Relaxed structures: amorphous SiO2/HfO2 with an oxide layer of 50% La and 50% V

Each slab has the added oxide between SiO2 below and HfO2 above. Learned potentials melted, quenched and relaxed it. DFT then relaxed only its middle, for up to 12 steps.

A slab (Hf24La4O112Si24V4), relaxed in r2SCAN:
168
Lattice="10.5 0 0 0 10.5 0 0 0 30" pbc="T T F"
O 7.79 6.24 5.46
O 4.939 6.402 5.512
O 10.41 6.859 5.45
O 6.233 4.165 5.685
O 9.533 4.225 5.79
O 2.525 7.428 5.835
O 0.733 9.463 5.821
O 2.498 0.951 6
Si 6.339 5.727 6.015
Si 9.263 5.832 6.043
O 10.414 1.648 6.106
O 7.831 2.153 6.082
O 5.089 1.95 6.244
Si 0.988 7.881 6.17
Si 1.001 0.464 6.448
Si 9.294 2.764 6.516
Si 6.422 2.822 6.553
Si 3.802 6.824 6.627
Si 3.625 1.691 6.912
O 2.949 3.075 7.398
O 6.349 5.993 7.622
O 4.55 7.909 7.592
O 3.467 5.588 7.66
O 9.305 6.053 7.667
O 0.857 7.606 7.773
O 1.061 4.887 8.009
O 0.977 0.293 8.054
O 3.947 0.714 8.145
O 9.174 3.035 8.139
O 6.599 3.22 8.139
O 7.126 8.416 8.097
Si 2.572 4.368 8.273
Si 5.906 7.375 8.327
Si 0.24 6.236 8.403
O 9.079 9.995 8.785
O 6.504 0.295 8.89
Si 7.905 3.385 9.117
Si 7.565 9.588 9.116
Si 0.068 10.343 9.271
Si 4.986 0.711 9.411
O 2.78 4.205 9.839
O 8.131 4.793 9.926
O 5.578 7.188 9.889
O 0.142 6.404 9.984
O 0.762 9.136 10.095
O 10.485 1.102 10.238
O 4.891 2.087 10.282
O 4.526 9.929 10.293
O 7.959 2.297 10.371
O 7.463 8.874 10.639
O 6.045 4.37 11.157
Si 6.379 7.749 11.151
Si 2.331 3.899 11.358
O 1.802 2.373 11.464
Si 7.641 4.951 11.518
Si 5.13 3.126 11.568
Si 0.125 6.133 11.565
Si 1.208 8.941 11.629
Si 0.556 1.396 11.702
O 2.773 8.61 11.777
Si 4.125 9.528 11.8
O 1.35 5.085 11.905
Si 8.312 2.197 11.994
O 6.99 6.497 11.963
O 9.242 5.606 12.133
O 3.724 3.838 12.168
O 0.394 7.653 12.256
O 5.351 8.452 12.253
O 9.926 2.25 12.427
O 0.756 10.359 12.376
O 7.91 0.745 12.545
O 7.899 3.672 12.587
O 3.88 0.282 12.701
O 5.567 2.318 12.877
La 8.704 9.433 13.648
Hf 4.073 1.7 14.116
O 2.008 2.055 14.12
La 5.668 6.764 14.369
O 7.908 7.269 14.564
O 6.721 4.79 15.154
O 3.992 0.205 15.303
La 9.04 5.522 15.283
V 1.053 2.605 15.395
O 4.118 3.85 15.41
O 1.042 4.363 15.393
O 7.421 10.28 15.362
O 9.992 2.002 15.47
O 10.089 9.86 15.542
O 5.726 1.931 15.557
O 5.065 8.337 15.693
V 5.785 3.593 16.012
Hf 5.575 10.254 16.377
O 2.41 8.329 16.53
Hf 8.713 0.712 16.602
O 7.778 2.768 16.579
O 1.986 2.376 16.818
Hf 2.634 4.584 16.828
O 10.087 7.084 16.802
O 3.964 6.136 16.866
Hf 0.479 8.908 17.045
V 3.809 7.8 17.326
O 5.76 4.058 17.655
O 7.047 0.495 17.791
O 4.574 0.828 17.843
O 8.75 4.848 17.917
O 5.277 8.734 18.02
O 9.435 9.936 17.997
O 1.263 5.257 18.124
V 8.16 3.202 18.185
O 1.767 10.277 18.25
O 9.405 2.172 18.352
O 3.358 3.719 18.435
Hf 2.835 1.501 18.716
Hf 9.951 6.278 18.776
O 3.247 7.719 18.978
O 0.428 8.061 19.094
Hf 5.869 0.875 19.385
O 6.952 2.648 19.454
O 8.371 7.509 19.461
O 1.445 2.454 19.726
Hf 5.239 4.035 19.739
Hf 1.871 4.305 19.932
Hf 1.975 9.184 19.95
Hf 9.063 9.327 19.884
O 4.45 2.2 20.015
La 5.944 7.611 20.046
O 6.607 5.429 20.263
O 3.57 10.368 20.301
O 0.174 5.338 20.419
O 7.187 10.082 20.361
O 3.698 5.187 20.463
O 0.251 10.208 20.512
O 5.422 3.85 22.075
O 1.924 3.851 22.076
O 8.923 3.85 22.077
O 1.921 9.101 22.077
O 5.423 9.101 22.079
O 8.923 9.101 22.079
O 1.924 1.126 22.271
O 5.426 1.125 22.271
O 8.923 1.125 22.276
O 1.927 6.376 22.269
O 5.423 6.375 22.272
O 8.924 6.374 22.275
Hf 0.174 0.011 22.563
Hf 3.674 0.013 22.561
Hf 7.173 0.011 22.565
Hf 0.175 5.262 22.56
Hf 3.674 5.261 22.56
Hf 7.172 5.262 22.56
Hf 1.925 2.598 23.659
Hf 5.424 2.596 23.659
Hf 8.924 2.597 23.66
Hf 1.925 7.846 23.659
Hf 5.423 7.846 23.661
Hf 8.925 7.846 23.661
O 0.174 3.888 24.03
O 3.674 3.89 24.032
O 7.17 3.889 24.031
O 0.174 9.136 24.034
O 3.67 9.14 24.031
O 7.173 9.139 24.036
O 0.174 1.449 24.086
O 3.675 1.45 24.085
O 7.173 1.449 24.09
O 0.177 6.697 24.085
O 3.675 6.699 24.088
O 7.172 6.7 24.085

A slab (Hf24La4O112Si24V4), relaxed in r2SCAN:
168
Lattice="10.5 0 0 0 10.5 0 0 0 30" pbc="T T F"
O 7.074 5.351 5.325
O 8.519 3.264 5.396
O 4.987 6.878 5.485
O 9.658 9.838 5.516
O 0.181 1.954 5.664
O 0.359 4.674 5.676
O 10.15 7.222 5.687
O 5.812 2.971 5.763
O 3.707 4.437 5.799
O 2.232 6.563 5.755
O 7.643 7.976 5.765
Si 7.146 3.866 5.993
Si 6.57 6.749 5.975
Si 9.993 3.36 6.087
Si 3.713 6.039 6.147
Si 9.18 8.419 6.192
Si 0.029 0.477 6.316
Si 0.732 6.16 6.256
O 3.584 1.677 6.408
Si 4.358 3.107 6.497
O 1.559 10.446 6.524
Si 2.772 0.63 7.366
O 7.267 3.893 7.618
O 6.54 6.491 7.563
O 9.819 3.483 7.699
O 9.779 0.637 7.76
O 3.912 6.239 7.751
O 9.44 8.628 7.811
O 0.684 6.24 7.886
O 3.672 9.899 7.968
O 4.418 3.445 8.067
O 2.139 1.494 8.594
Si 8.556 4.02 8.573
Si 5.299 6.483 8.575
Si 9.726 9.904 8.836
O 8.817 5.601 8.896
O 5.19 7.953 9.186
Si 10.394 6.017 9.3
Si 4.229 9.234 9.349
Si 4.571 3.861 9.619
O 5.272 5.321 9.71
O 0.559 9.819 9.699
O 8.345 10.005 9.735
O 8.521 3.274 9.996
O 5.458 10.186 10.024
Si 2.441 2.083 10.073
O 3.045 3.605 10.127
O 0.442 7.313 10.131
O 2.905 8.693 10.126
O 0.145 4.806 10.38
Si 1.322 8.62 10.495
O 5.469 2.899 10.6
O 3.534 1.064 10.727
Si 7.027 9.943 10.668
O 1.098 2.05 10.914
Si 9.322 4.157 11.153
V 5.178 1.369 11.449
O 6.988 8.6 11.548
O 6.882 0.764 11.605
O 8.364 5.198 11.857
O 1.249 8.88 12.075
O 9.797 3.153 12.345
Si 0.51 2.092 12.409
O 10.36 0.618 12.652
Si 6.097 8.19 12.878
O 4.793 1.586 12.991
O 4.755 9.056 13.002
O 6.011 6.634 13.095
Si 0.586 9.793 13.231
O 1.482 2.502 13.597
La 7.222 4.875 13.749
O 9.826 8.927 13.793
O 7.032 8.743 14.191
O 1.645 10.077 14.387
O 5.23 4.262 14.749
O 8.924 6.618 14.815
V 8.59 8.261 14.754
La 3.796 9.945 14.833
O 8.76 3.283 15.163
La 0.809 3.574 15.438
O 2.762 5.031 15.792
Si 4.333 4.617 15.974
O 8.755 8.679 16.385
V 8.412 2.639 16.706
O 0.4 5.551 16.669
O 3.345 8.335 16.701
O 7.997 1.019 16.777
O 7.439 6.263 16.849
O 4.736 5.962 16.857
O 3.774 0.647 17.03
O 4.427 3.368 17.077
Hf 2.202 6.613 17.188
Hf 9.393 6.735 17.199
O 0.663 7.952 17.314
O 9.935 2.975 17.494
O 7.248 3.554 17.548
O 1.887 2.686 17.558
Si 6.069 6.566 17.573
V 3.462 2.141 17.807
O 5.844 8.139 17.815
La 7.665 9.725 18.368
Hf 4.034 9.106 18.512
O 1.954 5.216 18.844
O 9.22 7.927 18.897
O 9.289 5.42 18.97
O 6.142 5.812 19.037
O 2.521 7.615 19.003
O 5.549 10.498 18.992
O 9.806 0.041 19.057
Hf 0.367 3.932 19.141
Hf 0.631 8.938 19.113
O 2.292 10.18 19.137
O 3.701 2.068 19.53
Hf 7.418 4.129 19.485
O 9.006 2.991 19.976
O 6.132 2.949 20.245
O 0.904 2.376 20.287
O 4.529 8.173 20.278
Hf 5.73 1.11 20.633
Hf 2.259 6.301 20.599
Hf 2.321 0.989 20.681
Hf 9.55 1.205 20.663
Hf 9.174 6.752 20.66
O 0.562 7.69 20.694
Hf 5.794 6.838 20.803
O 7.522 7.871 20.797
O 7.638 0.407 20.926
O 0.588 5.122 21.061
O 7.637 5.299 21.179
O 4.054 5.537 21.18
O 0.627 10.445 21.235
O 4.064 0.17 21.294
O 2.336 1.229 22.826
O 5.841 1.226 22.826
O 9.338 1.229 22.829
O 2.335 6.48 22.828
O 5.84 6.476 22.823
O 9.341 6.477 22.823
O 5.839 3.949 23.016
O 9.34 3.949 23.025
O 2.339 3.95 23.023
O 2.338 9.202 23.025
O 5.84 9.198 23.019
O 9.338 9.2 23.02
Hf 0.59 5.066 23.311
Hf 4.089 5.064 23.307
Hf 7.59 5.064 23.306
Hf 0.587 10.316 23.312
Hf 4.09 10.314 23.308
Hf 7.589 10.316 23.31
Hf 2.339 2.478 24.412
Hf 5.839 2.478 24.409
Hf 9.338 2.478 24.415
Hf 2.338 7.728 24.413
Hf 5.84 7.726 24.409
Hf 9.338 7.727 24.409
O 0.589 1.183 24.786
O 4.088 1.181 24.78
O 7.589 1.183 24.785
O 0.589 3.626 24.839
O 4.09 3.623 24.834
O 7.585 3.626 24.836
O 0.587 6.433 24.786
O 4.091 6.431 24.781
O 7.59 6.432 24.779
O 0.586 8.876 24.837
O 4.09 8.873 24.835
O 7.588 8.874 24.836

A slab (Hf24La4O112Si24V4), relaxed in r2SCAN:
168
Lattice="10.5 0 0 0 10.5 0 0 0 30" pbc="T T F"
O 1.726 0.815 5.402
O 8.563 4.352 5.456
O 8.873 7.211 5.535
O 9.904 9.843 5.523
O 4.494 1.259 5.601
O 7.326 1.817 5.726
O 9.898 2.016 5.76
O 2.766 3.223 5.783
O 5.592 3.574 6.007
Si 0.227 0.651 6.064
Si 2.967 1.622 6.094
Si 8.563 2.838 6.141
Si 8.208 5.837 6.111
O 6.58 5.995 6.064
Si 5.797 2.002 6.269
O 1.761 5.754 6.288
Si 9.53 8.482 6.351
Si 2.728 4.519 6.737
Si 5.654 4.928 6.872
O 0.451 7.987 6.905
O 4.114 5.325 6.998
Si 1.43 6.865 7.439
O 8.553 8.902 7.564
O 0.432 0.506 7.68
O 2.876 1.287 7.688
O 8.64 5.703 7.682
O 5.712 1.647 7.84
O 8.455 3.114 7.755
O 2.737 7.598 8.069
O 2.188 3.916 8.152
O 6.353 4.644 8.319
Si 7.969 4.474 8.529
Si 1.719 0.686 8.663
O 0.811 6.047 8.691
O 6.681 10.021 8.982
Si 8.082 9.222 9.061
Si 6.13 1.018 9.239
O 1.97 9.734 9.278
Si 1.54 4.758 9.355
Si 2.861 8.423 9.5
O 7.93 7.758 9.784
O 1.537 1.653 9.894
O 7.366 1.821 9.936
O 8.261 4.984 10.04
O 8.983 10.199 10.023
O 4.286 8.959 10.078
O 4.888 0.963 10.273
O 0.521 3.958 10.3
O 2.785 5.132 10.301
Si 7.842 6.427 10.722
Si 8.502 1.053 10.812
O 2.321 7.594 10.779
Si 0.727 2.504 10.975
O 9.732 1.985 11.137
Si 4.5 10.157 11.178
O 6.344 6.274 11.312
Si 2.579 6.173 11.507
O 8.808 6.655 12.01
O 5.761 9.781 12.124
O 3.2 10.497 12.1
O 7.881 0.804 12.285
O 1.524 2.353 12.371
O 1.212 5.927 12.358
O 3.803 5.886 12.493
V 5.521 6.018 12.875
Si 7.023 10.178 13.055
V 2.35 1.043 13.306
O 8.021 8.897 13.252
Si 8.703 7.438 13.412
O 6.081 4.72 13.694
Si 1.002 6.6 13.795
O 5.612 7.427 13.763
O 10.256 7.647 13.921
O 2.311 7.515 14.093
O 1.283 0.202 14.221
O 3.534 1.73 14.275
O 6.712 0.205 14.537
O 7.971 6.689 14.621
O 0.741 5.458 14.899
La 7.379 2.535 15.372
O 1.666 2.898 15.35
O 9.483 3.661 15.397
O 4.048 9.31 15.408
V 3.174 7.941 15.554
Si 0.554 3.978 15.682
La 6.362 8.49 15.741
O 5.145 2.837 15.845
V 3.484 2.685 15.998
O 4.363 6.771 16.035
La 9.109 6.026 16.492
La 10.122 10.016 16.532
O 1.949 8.2 16.742
O 8.438 1.042 16.809
O 3.334 4.298 16.815
O 8.595 8.324 16.789
O 3.271 1.465 17.159
O 0.614 4.54 17.211
O 7.007 4.795 17.234
Hf 5.059 5.577 17.593
O 6.207 7.244 17.904
Hf 2.162 4.76 18.596
O 3.466 6.485 18.584
O 1.152 9.971 18.553
O 6.559 10.014 18.563
O 6.612 2.664 18.699
O 9.195 2.867 18.697
O 0.895 6.524 18.705
O 9.102 9.842 18.733
Hf 2.295 8.078 18.82
Hf 7.986 1.113 18.888
O 1.628 2.733 18.89
O 8.639 6.282 18.868
Hf 2.591 0.929 19.03
Hf 7.747 8.214 18.977
O 4.287 4.212 19.132
Hf 7.892 4.345 19.12
O 3.688 9.481 19.249
O 4.158 1.306 20.164
Hf 5.355 2.943 20.237
Hf 5.41 9.991 20.235
Hf 0.077 2.837 20.257
Hf 10.263 6.352 20.346
Hf 10.428 9.859 20.317
O 9.378 1.129 20.458
O 9.284 8.13 20.495
O 9.391 4.532 20.561
O 1.412 4.691 20.571
O 6.576 8.363 20.621
O 1.395 1.004 20.722
O 6.671 1.097 20.701
O 6.678 4.467 20.67
O 1.395 8.204 20.659
O 0.219 2.885 22.364
O 5.469 2.885 22.37
O 0.217 6.387 22.366
O 5.467 6.388 22.371
O 0.217 9.885 22.366
O 5.466 9.886 22.371
O 2.748 2.886 22.564
O 7.996 2.887 22.568
O 2.746 6.386 22.565
O 7.994 6.389 22.569
O 2.745 9.887 22.565
O 7.994 9.887 22.568
Hf 1.634 1.137 22.849
Hf 1.635 4.635 22.849
Hf 1.633 8.136 22.849
Hf 6.883 1.137 22.856
Hf 6.884 4.637 22.855
Hf 6.881 8.138 22.858
Hf 4.22 2.885 23.955
Hf 9.472 2.886 23.952
Hf 4.217 6.385 23.955
Hf 9.47 6.387 23.952
Hf 4.217 9.886 23.956
Hf 9.47 9.886 23.952
O 0.265 1.137 24.32
O 5.514 1.136 24.328
O 0.266 4.634 24.32
O 5.514 4.636 24.325
O 0.265 8.137 24.323
O 5.513 8.136 24.33
O 3.072 1.137 24.378
O 8.325 1.137 24.381
O 3.074 4.636 24.379
O 8.326 4.639 24.38
O 3.072 8.136 24.377
O 8.325 8.138 24.381

A slab (Hf24La4O112Si24V4), relaxed in r2SCAN:
168
Lattice="10.5 0 0 0 10.5 0 0 0 30" pbc="T T F"
O 9.453 1.031 5.474
O 2.692 1.472 5.487
O 0.976 9.902 5.466
O 3.265 4.152 5.709
O 4.354 6.725 5.732
O 9.105 8.671 5.673
O 3.424 9.337 5.659
O 8.498 3.562 5.856
Si 9.963 10.041 5.986
O 0.69 3.065 6.104
O 5.934 4.643 6.144
Si 2.359 10.477 6.081
Si 2.338 2.895 6.237
O 8.193 6.123 6.2
Si 9.647 2.476 6.269
Si 4.397 5.188 6.347
Si 4.208 8.184 6.479
Si 7.524 4.675 6.584
Si 8.807 7.499 6.806
O 5.645 8.907 6.758
O 9.979 10.101 7.608
O 2.252 0.192 7.713
O 10.143 7.243 7.669
O 9.347 2.107 7.832
O 2.799 2.696 7.793
O 3.351 7.867 7.832
O 3.961 5.355 7.915
O 7.769 8.031 7.913
Si 6.704 9.219 7.943
O 7.481 0.161 7.96
O 7.533 4.379 8.171
Si 9.003 0.622 8.389
Si 2.952 1.328 8.658
Si 3.072 6.487 8.668
O 1.5 6.109 8.801
O 4.458 0.77 8.922
Si 0.194 7.012 9.124
O 6.025 9.28 9.446
Si 6.957 4.666 9.663
O 5.486 3.905 9.838
O 9.713 5.97 9.823
O 9.301 0.182 9.932
O 1.925 1.609 9.899
O 0.472 8.434 9.871
O 6.68 6.193 10.001
O 3.749 6.099 10.192
Si 4.835 10.251 10.159
O 3.821 9.126 10.614
O 8.13 4.062 10.655
Si 4.282 4.561 10.707
Si 10.066 9.485 10.761
O 2.941 3.717 10.85
O 0.284 3.775 10.889
Si 9.529 4.833 10.949
Si 1.612 2.805 10.977
La 5.425 7.551 11.261
O 9.037 8.433 11.445
O 5.384 0.536 11.48
O 0.353 10.24 11.938
O 4.927 4.775 12.2
O 9.396 5.794 12.278
O 1.516 2.051 12.388
Si 8.963 7.335 12.64
Si 0.561 0.905 13.045
O 7.364 7.46 12.971
Si 5.46 0.694 13.135
O 5.818 2.337 13.299
O 9.634 1.734 13.402
O 6.605 10.011 13.54
Si 5.134 3.804 13.567
O 4.987 7.984 13.559
O 3.56 3.564 14.017
O 9.77 7.758 13.954
Si 6.489 8.433 14.03
O 4.196 0.41 14.06
O 1.099 0.399 14.434
O 8.574 4.04 14.548
O 5.803 4.777 14.658
V 9.649 2.828 14.772
O 0.72 3.538 14.855
O 2.05 8.118 15.344
V 2.447 3.666 15.364
La 4.038 7.03 15.433
O 6.774 7.751 15.462
Hf 0.179 7.817 15.696
La 2.816 0.03 15.82
O 7.438 0.124 15.932
O 2.621 5.151 16.047
La 7.441 5.51 16.118
O 9.241 2.166 16.342
O 2.818 2.481 16.454
O 9.964 6.172 16.634
O 10.318 9.404 16.719
O 4.299 8.897 16.934
V 7.708 1.245 16.993
O 6.428 2.416 16.977
O 5.183 6.058 17.224
O 3.993 0.763 18.395
O 9.024 0.78 18.396
O 9.144 4.152 18.437
O 6.568 0.468 18.452
O 1.113 0.733 18.526
O 1.159 4.153 18.544
O 6.582 4.529 18.491
O 1.12 7.677 18.468
O 9.026 7.708 18.546
Hf 5.136 9.444 18.589
Hf 5.135 2.417 18.713
O 4.164 4.184 18.698
Hf 10.279 5.935 18.655
Hf 10.285 9.415 18.69
O 6.091 7.604 18.827
Hf 10.365 2.477 18.851
V 5.267 5.763 18.856
O 3.702 6.221 19.772
O 3.587 9.271 19.884
Hf 2.519 0.673 19.962
Hf 2.527 4.195 19.99
Hf 7.769 0.637 20.116
Hf 7.836 4.218 20.072
Hf 2.308 7.694 20.077
Hf 7.695 7.711 20.069
O 3.589 2.397 20.221
O 8.933 2.429 20.311
O 8.899 5.938 20.251
O 8.894 9.482 20.264
O 6.352 2.44 20.354
O 1.107 2.456 20.484
O 6.332 5.849 20.532
O 1.16 5.922 20.475
O 1.105 9.438 20.472
O 6.362 9.51 20.532
O 2.254 0.692 22.162
O 7.505 0.691 22.163
O 2.254 4.185 22.16
O 7.503 4.188 22.164
O 2.252 7.691 22.157
O 7.502 7.689 22.162
O 4.976 0.687 22.351
O 10.226 0.694 22.358
O 4.976 4.184 22.356
O 10.224 4.19 22.355
O 4.974 7.685 22.354
O 10.225 7.691 22.358
Hf 0.844 2.442 22.646
Hf 6.094 2.436 22.644
Hf 0.839 5.939 22.641
Hf 6.09 5.935 22.645
Hf 0.841 9.442 22.644
Hf 6.091 9.437 22.644
Hf 3.508 0.685 23.745
Hf 8.757 0.691 23.749
Hf 3.505 4.183 23.745
Hf 8.756 4.188 23.748
Hf 3.503 7.685 23.742
Hf 8.753 7.689 23.747
O 2.213 2.44 24.121
O 7.462 2.439 24.121
O 2.209 5.94 24.113
O 7.458 5.942 24.12
O 2.21 9.437 24.117
O 7.46 9.439 24.119
O 4.655 2.432 24.17
O 9.905 2.442 24.174
O 4.65 5.934 24.169
O 9.901 5.938 24.17
O 4.652 9.436 24.166
O 9.902 9.441 24.169

A slab (Hf24La4O112Si24V4), relaxed in r2SCAN:
168
Lattice="10.5 0 0 0 10.5 0 0 0 30" pbc="T T F"
O 9.097 1.572 5.301
O 8.231 4.339 5.39
O 7.171 6.848 5.391
O 8.261 9.441 5.447
O 0.413 10.182 5.691
Si 9.341 0.075 5.952
O 3.192 10.084 6.042
Si 8.939 3.014 6.093
O 5.529 4.785 6.062
Si 7.1 5.345 6.072
Si 7.196 8.347 6.079
O 5.653 8.899 6.097
O 5.599 0.946 6.276
O 2.897 3.779 6.515
O 10.487 3.394 6.604
Si 4.717 10.113 6.662
Si 1.708 10.411 6.674
O 1.726 1.472 7.113
O 7.702 2.66 7.117
Si 4.393 4.19 7.12
Si 1.526 3.075 7.178
Si 6.295 1.896 7.414
O 9.164 0.213 7.57
O 7.541 5.536 7.631
O 7.702 8.119 7.609
O 5.116 2.912 7.816
O 1.435 9.415 7.931
O 4.487 10.1 8.271
O 4.138 5.215 8.353
O 6.744 0.899 8.605
Si 7.386 6.855 8.575
O 1.603 3.578 8.711
Si 8.28 0.438 8.891
O 5.848 6.997 9.074
O 9.068 1.639 9.63
Si 1.46 9.317 9.561
Si 4.822 5.878 9.671
O 8.482 6.832 9.734
O 1.184 7.752 9.886
O 8.109 9.699 9.911
Si 4.357 10.165 9.864
O 2.921 9.524 10.212
Si 1.683 3.71 10.328
O 0.488 10.457 10.271
O 4.337 1.162 10.418
O 3.614 6.6 10.469
O 5.691 4.873 10.619
O 5.498 9.311 10.622
Si 10.211 1.33 10.705
O 1.378 5.249 10.733
Si 2.032 6.734 10.844
O 0.609 2.636 10.916
O 3.058 3.264 11.035
Si 7.029 9.463 11.117
Si 8.492 6.903 11.357
O 7.352 2.95 11.593
Si 3.675 1.897 11.716
Si 6.733 4.465 11.821
O 7.997 5.46 11.841
O 7.455 8.082 11.821
O 9.938 7.221 11.944
O 7.051 0.265 12.065
O 9.419 1.272 12.172
O 2.032 7.4 12.357
O 2.606 0.977 12.522
Si 7.796 1.643 12.459
O 4.861 2.258 12.726
O 6.082 4.593 13.294
V 0.499 7.67 13.358
O 0.066 9.256 13.442
La 0.816 1.383 13.926
O 7.519 1.939 14.022
O 1.002 3.61 13.966
O 10.388 6.111 14.196
La 3.566 8.993 14.173
Hf 5.715 2.977 14.333
O 1.572 7.888 14.839
O 5.485 8.359 14.751
Si 0.59 4.828 14.892
O 5.223 0.985 15.226
O 3.778 3.063 15.221
O 2.524 0.503 15.499
O 9.915 4.107 15.935
V 3.789 1.565 15.989
O 1.647 5.335 16.029
O 10.233 0.981 16.148
O 6.544 3.255 16.324
O 3.6 7.717 16.412
O 7.626 8.694 16.552
La 7.095 0.537 16.692
Hf 5.659 7.92 16.67
Hf 1.79 7.185 16.762
O 5.929 5.816 17.071
O 9.991 6.499 17.203
O 0.534 8.935 17.27
O 5.264 9.831 17.299
Si 6.645 4.421 17.41
V 0.094 0.117 17.528
V 9.843 4.812 17.481
O 4.005 1.886 17.654
Hf 8.982 8.171 17.936
O 8.204 4.562 17.985
O 9.025 10.306 18.22
O 1.104 0.859 18.671
O 0.371 4.16 18.661
O 4.954 7.872 18.738
O 2.131 6.72 18.771
O 6.025 3.962 18.889
O 7.495 7.443 18.972
O 6.2 0.881 19.062
La 4.477 5.92 19.393
Hf 4.7 9.707 19.367
Hf 4.713 2.391 19.514
O 9.959 7.672 19.699
O 3.244 3.818 19.877
O 2.771 9.143 19.921
O 3.661 0.933 20.256
Hf 1.311 7.682 20.381
O 8.396 2.369 20.484
Hf 1.389 4.035 20.456
Hf 1.761 0.438 20.603
Hf 7.43 0.614 20.719
Hf 7.434 4.1 20.713
Hf 8.114 7.468 20.828
O 8.727 5.535 20.888
O 8.428 9.47 20.854
O 5.768 9.555 21.03
O 0.835 2.267 21.082
O 0.981 5.834 21.15
O 6.011 5.768 21.091
O 5.869 2.481 21.157
O 0.614 9.443 21.183
O 1.873 0.599 22.749
O 7.125 0.607 22.756
O 1.875 4.103 22.75
O 7.125 4.097 22.756
O 1.874 7.601 22.754
O 7.124 7.601 22.755
O 4.597 0.602 22.945
O 9.846 0.6 22.945
O 4.597 4.1 22.948
O 9.847 4.102 22.947
O 4.598 7.6 22.949
O 9.846 7.601 22.948
Hf 0.461 2.352 23.231
Hf 5.714 2.351 23.241
Hf 5.711 5.85 23.238
Hf 0.462 5.852 23.236
Hf 0.462 9.351 23.235
Hf 5.712 9.352 23.236
Hf 3.125 0.599 24.334
Hf 8.377 0.601 24.339
Hf 3.125 4.099 24.337
Hf 8.377 4.1 24.34
Hf 3.126 7.599 24.338
Hf 8.376 7.601 24.339
O 1.831 2.352 24.704
O 7.082 2.354 24.718
O 1.831 5.851 24.712
O 7.082 5.852 24.711
O 1.831 9.355 24.709
O 7.082 9.354 24.709
O 4.272 2.349 24.763
O 9.525 2.35 24.76
O 4.273 5.849 24.763
O 9.523 5.851 24.762
O 4.272 9.35 24.76
O 9.523 9.351 24.762
